Relaxed structures from a DFT study of a Si dangling bond (backed by three Si) near the interface of HfO2/SiO2 on Si(001)

They can include metastable forms and reference structures, such as a clean host or a free molecule. Learned potentials proposed many of the starting structures, and made any amorphous part.

A reaction's end (FH5Hf33O131Si122), relaxed in r2SCAN:
292
Lattice="10.8885 0 0 0 10.8885 0 1.0762 -0.3654 37.9438" pbc="T T T"
O 2.782 2.77 0.137
O 8.133 8.269 0.204
Si 3.99 3.866 0.283
Si 9.415 9.265 0.257
Si 1.521 1.777 0.408
Si 1.941 7.07 0.364
Si 4.045 9.409 0.434
Si 7.159 6.996 0.457
Si 7.431 1.763 0.628
Si 9.064 3.535 0.805
Si 2.748 0.07 1.611
Si 0.175 8.136 1.551
Si 8.442 -0.001 1.742
Si 5.591 2.767 1.671
Si 2.97 5.474 1.708
Si 5.566 8.177 1.733
Si 8.219 5.429 1.84
Si 0.055 2.738 1.941
Si 4.194 1.377 2.994
Si 9.729 6.801 3.029
Si 1.454 9.538 3
Si 6.978 9.546 3.05
Si 1.527 4.166 3.093
Si 4.277 6.804 3.134
Si 9.718 1.266 3.246
Si 6.848 4.104 3.176
Si 5.573 0.016 4.381
Si 2.877 2.742 4.406
Si 2.851 8.198 4.386
Si 8.347 8.164 4.396
Si 8.288 2.71 4.459
Si 0.163 5.489 4.458
Si 0.203 10.821 4.532
Si 5.574 5.467 4.554
Si 1.551 1.373 5.811
Si 6.92 1.357 5.79
Si 4.196 4.081 5.832
Si 9.681 4.09 5.791
Si 7.001 6.83 5.821
Si 1.517 6.851 5.795
Si 4.23 9.54 5.771
Si 9.677 9.489 5.827
Si 8.307 0 7.131
Si 2.904 0.018 7.174
Si 5.588 2.727 7.156
Si 11.049 2.729 7.152
Si 8.342 5.449 7.18
Si 2.855 5.477 7.154
Si 5.608 8.191 7.15
Si 11.043 8.154 7.186
Si 4.267 1.378 8.541
Si 9.665 1.361 8.494
Si 1.51 4.118 8.51
Si 6.953 4.079 8.515
Si 4.246 6.81 8.509
Si 1.523 9.528 8.515
Si 6.976 9.546 8.52
Si 9.695 6.803 8.558
Si 11.011 -0.02 9.844
Si 5.649 0.026 9.888
Si 8.303 2.708 9.872
Si 2.91 2.787 9.851
Si 5.605 5.447 9.877
Si 11.051 5.444 9.908
Si 2.906 8.182 9.874
Si 8.322 8.179 9.894
Si 1.52 1.38 11.088
Si 9.641 4.083 11.217
Si 1.543 6.823 11.237
Si 6.947 6.816 11.24
Si 4.311 9.536 11.217
Si 6.985 1.359 11.306
Si 4.275 4.106 11.289
Si 9.663 9.538 11.284
Si 2.926 0.088 12.419
Si 11.024 2.656 12.45
Si 2.927 5.518 12.621
Si 8.3 5.463 12.594
Si 11.071 8.18 12.598
Si 8.292 -0.036 12.716
Si 5.638 2.732 12.676
Si 5.643 8.185 12.65
Si 1.495 4.042 13.726
Si 1.632 9.611 13.769
Si 4.243 1.311 13.947
Si 9.754 1.324 13.946
Si 9.698 6.817 13.948
Si 6.977 4.121 14.049
Si 4.219 6.919 14.065
Si 6.968 9.484 14.176
Si 2.595 2.522 15.082
Si 10.907 5.187 15.087
Si 0.528 0.192 15.192
Si 8.7 2.971 15.202
Si 3.247 8.773 15.237
Si 5.819 5.77 15.329
Si 5.059 10.403 15.26
Si 8.212 7.849 15.478
O 1.535 1.402 15.636
O 9.813 4.089 15.693
O 7.029 6.769 15.785
H 0.815 5.816 16.164
O 3.046 3.344 16.41
O 8.157 2.189 16.53
O 11.175 10.256 16.594
H 5.329 -0.05 16.661
O 5.081 5.418 16.738
O 2.462 8.65 16.704
O 8.89 8.103 16.962
Si 1.264 9.365 17.558
O 6.463 3.566 17.9
Si 7.845 2.729 18.023
Si 2.582 3.388 17.961
O 10.014 5.918 17.99
O 1.055 3.979 18.075
Si 5.297 4.661 18.139
Si 9.768 7.507 18.202
O 11.205 8.248 18.244
O 9.214 3.477 18.512
O 2.681 1.898 18.558
Si 10.492 4.502 18.647
O 3.812 4.216 18.653
O 1.956 10.262 18.713
O 7.43 1.518 18.982
O 5.939 5.591 19.301
Si 2.075 0.771 19.528
O 8.989 7.745 19.634
O 0.58 1.305 19.897
O 6.681 10.079 19.985
O 10.732 4.761 20.215
Si 7.543 0.555 20.258
O 9.143 0.275 20.422
Si 6.403 5.203 20.807
O 2.949 0.597 20.872
Si 10.398 1.05 21.054
O 7.848 4.545 21.069
Si 9.21 8.004 21.224
Hf 6.018 8.812 21.32
O 5.306 4.165 21.438
O 6.407 6.676 21.51
O 10.39 8.961 21.567
O 7.101 1.216 21.655
O 3.274 5.768 21.658
Hf 9.733 4.478 21.827
O 10.042 2.433 21.9
O 4.164 8.243 21.873
O 9.34 6.595 22.078
O 1.567 7.705 22.145
O 7.878 8.589 22.063
O 2.873 3.153 22.167
Si 3.91 4.377 22.19
O 11.044 0.289 22.334
Si 3.032 7.196 22.364
O 5.4 10.296 22.576
Hf 3.176 1.043 22.785
O 11.314 4.824 23.138
Hf 0.709 9.244 23.115
Hf 7.605 6.653 23.334
O 2.599 9.966 23.282
Hf 6.6 0.858 23.54
O 4.928 1.975 23.584
O 1.611 1.817 23.724
O 3.861 4.615 23.846
O 6.492 5.021 23.807
O 8.882 4.878 23.947
Hf 10.456 1.547 23.959
O 8.431 1.993 24.006
O 3.368 7.22 24.039
O 5.9 7.631 24.032
Hf 4.455 9.206 24.123
Hf 1.867 3.835 24.163
Hf 10.457 6.043 24.726
O 11.487 7.839 24.652
O 10.659 10.608 24.73
O 8.761 7.468 24.781
O 6.247 10.154 24.887
O 3.744 0.343 25.047
Hf 7.526 3.619 25.002
Hf 5.064 5.934 24.974
O 11.027 3.084 25.251
O 6.606 1.679 25.546
O 1.407 5.49 25.457
Hf 4.569 2.209 25.719
O 2.743 3.019 25.89
O 5.613 4.021 25.92
Hf 2.18 7.326 26
O 3.742 8.78 26.025
O 6.735 6.274 26.305
O 3.787 6.034 26.498
O 8.63 9.782 26.518
O 9.821 6.006 26.6
Hf 6.843 -0.237 26.751
O 1.483 0.784 26.837
Hf 8.33 7.595 26.774
Hf 10.549 10.428 26.785
O 8.029 3.765 26.892
O 1.307 9.127 26.859
Hf 3.045 10.482 26.895
O 9.957 1.462 27.022
Hf 0.972 2.725 27.148
O 4.72 0.893 27.344
O 6.524 8.812 27.531
Hf 6.544 4.921 27.88
O 10.003 7.956 28.014
O 1.976 6.914 28.062
O 7.302 1.141 28.182
O 10.425 3.922 28.185
O 2.276 3.804 28.309
Hf 8.911 2.507 28.364
O 4.939 3.666 28.438
Hf 3.41 5.486 28.481
O 8.052 6.184 28.535
Hf 9.987 5.864 28.745
O 5.264 6.387 28.829
O 2.792 9.733 28.854
O 10.651 10.346 28.869
Hf 0.862 8.521 28.97
Hf 5.639 1.892 29.192
O 0.973 1.872 29.338
O 7.334 3.477 29.391
Hf 5.818 8.324 29.366
O 5.455 10.477 29.635
O 3.774 1.506 29.89
O 11.109 6.944 30.104
Hf 2.406 2.975 30.184
O 9.319 1.894 30.259
O 7.438 8.233 30.343
O 2.962 5.121 30.373
Hf 3.655 10.36 30.493
Hf 10.943 0.5 30.578
O 9.579 4.687 30.695
O 4.433 8.452 30.839
O 0.947 9.367 30.881
O 5.889 2.518 31.225
Hf 7.977 3.237 31.385
O 1.992 0.854 31.603
O 1.093 3.698 31.616
Si 10.615 4.517 31.914
Si 7.765 8.403 31.916
O 3.532 3.374 32.066
O 7.139 4.929 32.058
Hf 11.208 7.881 32.143
O 9.211 7.81 32.177
O 9.92 0.127 32.267
O 2.431 7.224 32.281
O 7.521 9.943 32.319
Hf 2.55 5.189 32.441
Si 4.872 2.607 32.502
O 7.825 1.7 32.619
O 11.28 5.811 32.607
O 6.537 7.591 32.712
O 3.288 9.829 32.657
Si 8.451 0.252 32.922
O 4.314 1.119 32.88
O 4.777 5.933 32.877
Hf 4.138 7.944 32.913
Si 2.811 0.455 32.971
O 9.778 3.585 32.99
Si 6.421 5.937 33.059
O 5.483 3.329 33.835
O 11.141 8.845 33.879
O 2.005 0.702 34.32
O 2.566 5.194 34.405
O 8.311 0.075 34.549
O 7.212 5.866 34.484
Si 10.025 3.45 34.657
O 3.586 7.615 34.796
O 11.583 2.881 34.876
O 8.845 2.52 35.211
O 9.675 4.943 35.152
O 9.308 7.481 35.226
Si 2.004 1.958 35.346
O 3.54 2.504 35.295
Si 10.794 8.182 35.305
Si 5.159 2.804 35.359
Si 8.531 6.076 35.429
Si 2.549 6.485 35.38
O 6.257 1.594 35.516
O 1.053 7.067 35.477
Si 7.869 1.263 35.551
O 5.426 3.799 36.626
O 10.846 9.182 36.615
O 1.768 1.44 36.878
O 2.847 5.932 36.882
O 7.924 5.971 36.935
H 11.471 2.957 37.019
O 8.21 0.827 37.059
O 10.743 3.561 37.217
H 5.78 9.623 37.175
H 10.99 5.035 37.283
F 10.946 5.946 37.614
O 4.03 7.921 37.896

A reaction's end (FH5Hf33O131Si122), relaxed in HSE06:
292
Lattice="10.8885 0 0 0 10.8885 0 1.0762 -0.3654 37.9438" pbc="T T T"
O 10.708 5.465 0.064
O 2.774 2.765 0.159
O 8.356 8.048 0.211
Si 3.998 3.837 0.299
Si 9.457 9.245 0.285
Si 1.547 1.725 0.409
Si 2.04 7.107 0.368
Si 7.19 6.952 0.492
Si 4.129 9.45 0.478
Si 7.415 1.728 0.654
Si 9.061 3.484 0.755
Si 2.795 0.075 1.646
Si 0.255 8.153 1.557
Si 5.593 2.744 1.696
Si 3.006 5.469 1.713
Si 8.433 10.843 1.744
Si 8.248 5.371 1.839
Si 5.632 8.184 1.755
Si 0.067 2.724 1.886
Si 4.213 1.373 3.032
Si 9.768 6.785 2.994
Si 1.505 9.54 3.02
Si 1.535 4.15 3.067
Si 4.325 6.792 3.131
Si 7.014 9.528 3.093
Si 9.738 1.252 3.208
Si 6.866 4.077 3.18
Si 5.598 0.006 4.399
Si 2.884 2.744 4.407
Si 8.313 2.685 4.442
Si 0.186 5.475 4.438
Si 8.395 8.135 4.395
Si 2.892 8.183 4.386
Si 0.224 10.823 4.52
Si 5.608 5.454 4.556
Si 6.95 1.346 5.791
Si 1.568 1.367 5.807
Si 4.216 4.075 5.825
Si 9.703 4.075 5.771
Si 1.543 6.833 5.777
Si 7.034 6.815 5.819
Si 4.257 9.526 5.776
Si 9.71 9.48 5.817
Si 8.334 -0.016 7.121
Si 5.609 2.717 7.144
Si 11.066 2.721 7.142
Si 2.877 5.468 7.145
Si 5.638 8.177 7.144
Si 2.923 0.008 7.164
Si 8.369 5.428 7.169
Si 11.075 8.142 7.17
Si 4.288 1.367 8.528
Si 9.687 1.35 8.482
Si 1.531 4.107 8.496
Si 6.974 4.066 8.502
Si 4.268 6.8 8.497
Si 9.721 6.791 8.539
Si 1.547 9.516 8.502
Si 7.002 9.534 8.509
Si 11.032 -0.032 9.826
Si 2.929 2.777 9.834
Si 5.67 0.014 9.87
Si 8.321 2.695 9.856
Si 5.624 5.434 9.858
Si 11.074 5.433 9.89
Si 2.93 8.173 9.86
Si 8.346 8.165 9.875
Si 1.539 1.369 11.067
Si 9.66 4.074 11.195
Si 1.564 6.814 11.217
Si 6.965 6.806 11.216
Si 4.332 9.527 11.2
Si 7.003 1.347 11.289
Si 4.293 4.096 11.268
Si 9.684 9.527 11.262
Si 2.946 0.08 12.396
Si 11.04 2.644 12.425
Si 2.947 5.51 12.599
Si 8.317 5.455 12.567
Si 5.662 8.172 12.627
Si 11.089 8.168 12.573
Si 8.309 -0.05 12.691
Si 5.653 2.722 12.652
Si 1.511 4.033 13.695
Si 1.65 9.601 13.739
Si 4.258 1.304 13.924
Si 9.766 1.314 13.919
Si 9.711 6.809 13.92
Si 6.992 4.115 14.016
Si 4.238 6.911 14.044
Si 6.986 9.469 14.147
Si 2.605 2.514 15.054
Si 10.916 5.173 15.051
Si 0.544 0.181 15.155
Si 8.707 2.962 15.171
Si 3.265 8.769 15.207
Si 5.078 10.391 15.223
Si 5.839 5.761 15.305
Si 8.227 7.84 15.456
O 1.546 1.392 15.59
O 9.82 4.078 15.648
O 7.046 6.761 15.755
H 0.813 5.795 16.138
O 3.032 3.332 16.391
O 8.157 2.193 16.503
H 5.352 -0.07 16.625
O 11.196 10.251 16.558
O 5.11 5.399 16.715
O 2.486 8.657 16.677
O 8.902 8.094 16.94
Si 1.283 9.367 17.526
Si 2.575 3.389 17.94
O 6.462 3.544 17.897
Si 7.852 2.723 17.998
O 10.031 5.926 17.983
O 1.058 3.991 18.068
Si 5.304 4.645 18.119
Si 9.785 7.514 18.182
O 11.221 8.254 18.209
O 2.658 1.906 18.549
O 9.212 3.489 18.476
O 3.814 4.21 18.619
Si 10.491 4.506 18.633
O 1.963 10.266 18.685
O 7.462 1.507 18.96
O 5.935 5.57 19.29
Si 2.061 0.769 19.51
O 9.017 7.76 19.618
O 11.448 1.276 19.883
O 6.666 10.085 19.971
Si 7.533 0.555 20.247
O 10.707 4.743 20.204
O 9.126 0.266 20.442
Si 6.38 5.198 20.803
O 2.93 0.609 20.855
Si 10.388 1.041 21.051
O 7.82 4.545 21.085
Si 9.2 7.999 21.214
Hf 5.999 8.809 21.296
O 5.276 4.174 21.439
O 6.375 6.672 21.498
O 7.074 1.22 21.634
O 10.362 8.955 21.606
O 3.251 5.78 21.67
Hf 9.712 4.476 21.82
O 10.034 2.426 21.892
O 4.154 8.247 21.879
O 7.855 8.569 22.033
O 9.317 6.586 22.06
O 2.851 3.169 22.173
Si 3.887 4.389 22.196
O 1.56 7.722 22.151
O 11.041 0.292 22.331
Si 3.02 7.208 22.372
O 5.416 10.276 22.574
Hf 3.14 1.055 22.769
O 11.279 4.82 23.144
Hf 0.701 9.253 23.125
Hf 7.581 6.65 23.319
O 2.597 9.979 23.277
Hf 6.582 0.864 23.522
O 4.894 1.955 23.57
O 1.588 1.835 23.716
O 3.842 4.621 23.85
O 6.473 5.026 23.821
Hf 10.44 1.561 23.946
O 8.857 4.884 23.942
O 8.41 2.002 23.999
O 3.353 7.231 24.043
O 5.884 7.626 24.04
Hf 4.447 9.213 24.123
Hf 1.845 3.846 24.172
Hf 10.431 6.051 24.723
O 11.467 7.847 24.658
O 10.646 10.631 24.732
O 8.735 7.458 24.773
O 6.226 10.172 24.89
Hf 7.504 3.626 25.011
Hf 5.046 5.936 24.987
O 3.718 0.348 25.062
O 11.01 3.081 25.255
O 6.579 1.694 25.523
O 1.381 5.502 25.45
Hf 4.542 2.207 25.702
O 2.719 3.024 25.889
O 5.591 4.025 25.928
Hf 2.161 7.333 26.009
O 3.714 8.791 26.023
O 6.708 6.284 26.32
O 3.761 6.044 26.507
O 8.619 9.788 26.515
O 9.795 6.016 26.599
Hf 6.835 -0.223 26.748
Hf 8.313 7.597 26.771
Hf 10.537 10.448 26.787
O 1.466 0.791 26.851
O 7.995 3.769 26.906
O 1.287 9.137 26.87
Hf 3.027 10.488 26.904
O 9.941 1.475 27.043
Hf 0.947 2.728 27.157
O 4.7 0.917 27.342
O 6.521 8.835 27.544
Hf 6.522 4.934 27.89
O 9.983 7.95 28.018
O 1.95 6.917 28.067
O 7.274 1.161 28.175
O 10.398 3.933 28.194
O 2.252 3.802 28.32
Hf 8.886 2.518 28.38
O 4.921 3.697 28.462
Hf 3.389 5.485 28.492
O 8.032 6.194 28.537
Hf 9.965 5.875 28.744
O 5.233 6.411 28.838
O 2.773 9.74 28.867
O 10.63 10.346 28.867
Hf 0.838 8.528 28.974
Hf 5.614 1.908 29.197
O 0.934 1.88 29.355
O 7.309 3.479 29.409
Hf 5.805 8.343 29.372
O 5.43 10.496 29.63
O 3.749 1.525 29.894
O 11.074 6.952 30.111
Hf 2.367 2.981 30.201
O 9.283 1.887 30.267
O 2.92 5.114 30.378
O 7.413 8.233 30.366
Hf 3.637 10.388 30.498
Hf 10.902 0.499 30.585
O 9.553 4.672 30.735
O 4.434 8.488 30.855
O 0.9 9.371 30.883
O 5.86 2.52 31.242
Hf 7.945 3.245 31.406
O 1.954 0.867 31.6
O 1.07 3.705 31.647
Si 7.737 8.415 31.935
Si 10.589 4.51 31.953
O 3.512 3.394 32.074
O 7.091 4.927 32.092
Hf 11.18 7.871 32.138
O 2.421 7.219 32.228
O 9.192 7.854 32.21
O 9.89 0.104 32.283
O 7.48 9.951 32.328
Si 4.838 2.609 32.514
Hf 2.521 5.196 32.454
O 7.811 1.696 32.612
O 11.257 5.819 32.611
O 3.243 9.847 32.64
O 6.521 7.593 32.733
Si 8.42 0.249 32.934
O 4.266 1.125 32.871
O 4.752 5.961 32.949
Hf 4.096 7.964 32.897
Si 2.764 0.469 32.974
O 9.767 3.603 33.047
Si 6.399 5.948 33.094
O 5.435 3.307 33.86
O 11.231 8.682 33.954
O 1.961 0.717 34.315
O 2.474 5.286 34.418
O 7.205 5.867 34.507
O 8.265 0.066 34.557
Si 9.996 3.421 34.718
O 3.445 7.73 34.767
O 11.546 2.857 34.945
O 8.755 2.513 35.161
O 9.656 4.911 35.249
O 3.481 2.516 35.325
O 9.304 7.444 35.274
Si 1.953 1.921 35.411
Si 5.108 2.771 35.38
Si 2.531 6.551 35.412
Si 10.786 8.136 35.392
O 6.196 1.552 35.52
Si 8.506 6.049 35.471
Si 7.815 1.252 35.559
O 11.894 7.01 35.802
O 5.422 3.758 36.642
O 10.799 9.213 36.635
O 3.063 6.003 36.845
O 1.838 1.266 36.891
O 7.883 5.972 36.97
O 8.168 0.846 37.071
F 10.385 3.177 37.103
H 5.868 9.678 37.229
H 11.43 5.666 37.307
H 1.64 4.685 37.56
O 4.124 7.966 37.934

A reaction's end (FH5Hf33O131Si122), relaxed in HSE06:
292
Lattice="10.8885 0 0 0 10.8885 0 1.0762 -0.3654 37.9438" pbc="T T T"
O 2.868 2.749 0.145
O 8.317 8.072 0.227
Si 4.06 3.859 0.289
Si 9.464 9.219 0.285
Si 1.621 1.758 0.427
Si 1.996 7.049 0.378
Si 4.088 9.391 0.424
Si 7.184 6.946 0.498
Si 7.477 1.811 0.581
Si 9.144 3.607 0.684
Si 2.822 0.058 1.626
Si 0.237 8.127 1.576
Si 8.457 0.003 1.687
Si 5.663 2.782 1.695
Si 3.028 5.46 1.713
Si 5.618 8.187 1.735
Si 0.091 2.752 1.867
Si 8.268 5.401 1.872
Si 4.255 1.382 2.998
Si 9.773 6.797 3.034
Si 1.52 9.533 3.008
Si 7.022 9.566 3.039
Si 1.559 4.152 3.07
Si 4.332 6.8 3.13
Si 9.76 1.27 3.182
Si 6.897 4.096 3.206
Si 5.619 0.018 4.383
Si 2.914 2.74 4.39
Si 8.341 2.692 4.444
Si 0.208 5.476 4.447
Si 2.905 8.188 4.387
Si 8.389 8.174 4.382
Si 0.238 10.833 4.497
Si 5.622 5.474 4.559
Si 1.588 1.371 5.79
Si 6.969 1.353 5.783
Si 4.233 4.081 5.816
Si 9.724 4.08 5.777
Si 1.559 6.842 5.781
Si 7.046 6.84 5.814
Si 4.275 9.539 5.766
Si 9.721 9.499 5.805
Si 8.349 -0.004 7.12
Si 5.626 2.725 7.137
Si 11.089 2.723 7.138
Si 2.894 5.472 7.141
Si 5.649 8.192 7.144
Si 2.938 0.016 7.155
Si 8.382 5.444 7.16
Si 11.082 8.154 7.162
Si 4.302 1.376 8.52
Si 9.703 1.359 8.479
Si 1.547 4.113 8.493
Si 6.988 4.078 8.494
Si 4.282 6.808 8.493
Si 9.733 6.802 8.534
Si 1.559 9.525 8.494
Si 7.016 9.545 8.507
Si 11.045 -0.026 9.823
Si 2.944 2.783 9.831
Si 5.681 0.024 9.866
Si 8.335 2.706 9.85
Si 5.638 5.442 9.855
Si 11.086 5.44 9.884
Si 2.94 8.18 9.854
Si 8.357 8.173 9.873
Si 1.551 1.376 11.064
Si 9.672 4.082 11.192
Si 1.575 6.82 11.212
Si 6.977 6.812 11.215
Si 4.344 9.534 11.194
Si 7.015 1.357 11.283
Si 4.306 4.103 11.266
Si 9.696 9.533 11.26
Si 2.957 0.085 12.393
Si 11.05 2.651 12.422
Si 2.957 5.516 12.595
Si 8.327 5.46 12.567
Si 5.672 8.178 12.623
Si 11.099 8.172 12.57
Si 8.319 -0.043 12.686
Si 5.665 2.728 12.65
Si 1.521 4.039 13.693
Si 1.66 9.605 13.735
Si 4.269 1.31 13.921
Si 9.775 1.319 13.916
Si 9.721 6.814 13.92
Si 7.002 4.12 14.018
Si 4.247 6.917 14.04
Si 6.995 9.475 14.143
Si 2.613 2.518 15.052
Si 10.925 5.177 15.051
Si 0.552 0.184 15.15
Si 8.716 2.963 15.173
Si 3.274 8.774 15.205
Si 5.088 10.396 15.221
Si 5.846 5.766 15.304
Si 8.235 7.845 15.454
O 1.554 1.394 15.584
O 9.83 4.08 15.647
O 7.053 6.767 15.751
H 0.822 5.797 16.139
O 3.035 3.333 16.391
O 8.17 2.19 16.504
H 5.364 -0.065 16.622
O 11.202 10.253 16.552
O 5.112 5.409 16.713
O 2.492 8.661 16.674
O 8.908 8.097 16.939
Si 1.287 9.37 17.523
Si 2.579 3.39 17.94
O 6.471 3.552 17.877
Si 7.856 2.725 17.997
O 10.037 5.928 17.981
O 1.062 3.994 18.069
Si 5.309 4.648 18.114
Si 9.79 7.515 18.182
O 11.226 8.256 18.205
O 9.216 3.491 18.475
O 2.659 1.907 18.551
O 3.821 4.209 18.615
Si 10.495 4.508 18.635
O 1.966 10.269 18.683
O 7.452 1.519 18.967
O 5.939 5.567 19.288
Si 2.062 0.77 19.512
O 9.02 7.759 19.616
O 11.449 1.274 19.885
O 6.662 10.088 19.971
Si 7.529 0.558 20.248
O 10.707 4.744 20.206
O 9.123 0.27 20.436
Si 6.378 5.196 20.804
O 2.931 0.607 20.856
Si 10.386 1.04 21.051
O 7.818 4.542 21.086
Si 9.198 7.996 21.214
Hf 5.996 8.809 21.295
O 5.273 4.173 21.438
O 6.373 6.67 21.498
O 7.072 1.216 21.64
O 10.359 8.953 21.606
O 3.247 5.777 21.669
Hf 9.71 4.474 21.822
O 10.031 2.424 21.892
O 4.151 8.245 21.876
O 7.852 8.568 22.031
O 9.313 6.584 22.06
O 1.557 7.721 22.15
O 2.849 3.166 22.173
Si 3.884 4.388 22.196
O 11.034 0.288 22.332
Si 3.017 7.206 22.371
O 5.414 10.271 22.577
Hf 3.137 1.052 22.771
O 11.275 4.818 23.145
Hf 0.697 9.249 23.126
Hf 7.577 6.648 23.321
O 2.593 9.976 23.276
Hf 6.579 0.859 23.528
O 4.891 1.949 23.573
O 1.583 1.832 23.714
O 3.838 4.62 23.849
O 6.47 5.024 23.823
Hf 10.435 1.556 23.948
O 8.854 4.879 23.942
O 8.406 1.998 24.002
O 3.349 7.229 24.042
O 5.88 7.622 24.042
Hf 4.442 9.209 24.125
Hf 1.842 3.843 24.172
Hf 10.424 6.046 24.727
O 11.462 7.842 24.658
O 10.641 10.626 24.735
O 8.728 7.452 24.778
O 6.219 10.166 24.897
Hf 7.499 3.622 25.015
Hf 5.043 5.932 24.989
O 3.711 0.342 25.066
O 11.006 3.077 25.255
O 6.575 1.689 25.527
O 1.375 5.497 25.452
Hf 4.538 2.2 25.705
O 2.714 3.018 25.885
O 5.585 4.02 25.928
Hf 2.155 7.329 26.009
O 3.708 8.786 26.025
O 6.702 6.278 26.326
O 3.754 6.04 26.505
O 8.611 9.781 26.52
O 9.788 6.009 26.604
Hf 6.825 -0.235 26.758
Hf 8.305 7.593 26.779
Hf 10.529 10.442 26.791
O 1.461 0.785 26.855
O 7.99 3.763 26.909
O 1.281 9.132 26.872
Hf 3.021 10.481 26.91
O 9.936 1.47 27.045
Hf 0.94 2.722 27.154
O 4.697 0.906 27.345
O 6.514 8.827 27.56
Hf 6.519 4.928 27.896
O 9.978 7.944 28.02
O 1.943 6.911 28.066
O 7.268 1.152 28.18
O 10.394 3.924 28.198
O 2.25 3.791 28.314
Hf 8.881 2.51 28.386
O 4.917 3.687 28.464
Hf 3.381 5.48 28.488
O 8.026 6.191 28.544
Hf 9.959 5.867 28.747
O 5.224 6.401 28.843
O 2.767 9.728 28.873
O 10.625 10.34 28.873
Hf 0.831 8.522 28.977
Hf 5.608 1.9 29.198
O 0.929 1.869 29.362
O 7.311 3.48 29.41
Hf 5.788 8.335 29.393
O 5.417 10.48 29.637
O 3.746 1.513 29.896
O 11.066 6.945 30.111
Hf 2.365 2.973 30.194
O 9.274 1.876 30.272
O 2.9 5.113 30.37
O 7.396 8.245 30.387
Hf 3.626 10.369 30.51
Hf 10.898 0.49 30.593
O 9.552 4.656 30.743
O 4.417 8.477 30.882
O 0.894 9.362 30.89
O 5.867 2.52 31.235
Hf 7.946 3.246 31.412
O 1.966 0.849 31.607
O 1.07 3.686 31.648
O 3.512 3.391 32.05
Si 10.586 4.485 31.962
Si 7.722 8.416 31.957
O 7.095 4.937 32.098
Hf 11.162 7.857 32.14
O 9.174 7.838 32.214
O 9.888 0.109 32.293
O 2.398 7.218 32.252
Hf 2.516 5.189 32.444
O 7.483 9.952 32.367
Si 4.844 2.624 32.501
O 7.809 1.705 32.635
O 11.253 5.801 32.609
O 3.256 9.851 32.683
O 6.504 7.596 32.751
O 4.284 1.142 32.88
O 4.729 5.962 32.922
Si 8.424 0.259 32.956
Si 2.785 0.481 32.982
Hf 4.059 7.954 32.95
O 9.766 3.567 33.051
Si 6.374 5.947 33.091
O 5.435 3.374 33.824
O 11.2 8.674 33.95
O 2 0.761 34.326
O 2.485 5.191 34.411
O 7.133 5.875 34.532
O 8.282 0.1 34.583
Si 9.998 3.44 34.735
O 3.399 7.625 34.812
O 11.558 2.872 34.908
O 9.609 4.955 35.149
O 8.786 2.541 35.275
O 3.507 2.597 35.312
Si 5.133 2.837 35.349
O 9.234 7.475 35.273
O 6.183 1.595 35.426
Si 1.997 2.006 35.371
Si 2.452 6.442 35.425
Si 10.758 8.079 35.37
Si 8.46 6.064 35.458
Si 7.793 1.284 35.567
O 11.796 6.877 35.694
O 5.466 3.796 36.628
O 10.879 9.103 36.644
F 10.438 0.805 36.817
H 11.387 0.865 36.903
O 1.923 1.306 36.866
O 2.856 5.903 36.91
O 7.896 5.944 36.979
O 7.934 0.889 37.115
O 10.761 3.758 37.147
H 11.001 4.683 37.063
H 5.804 9.598 37.155
O 4.067 7.905 37.903
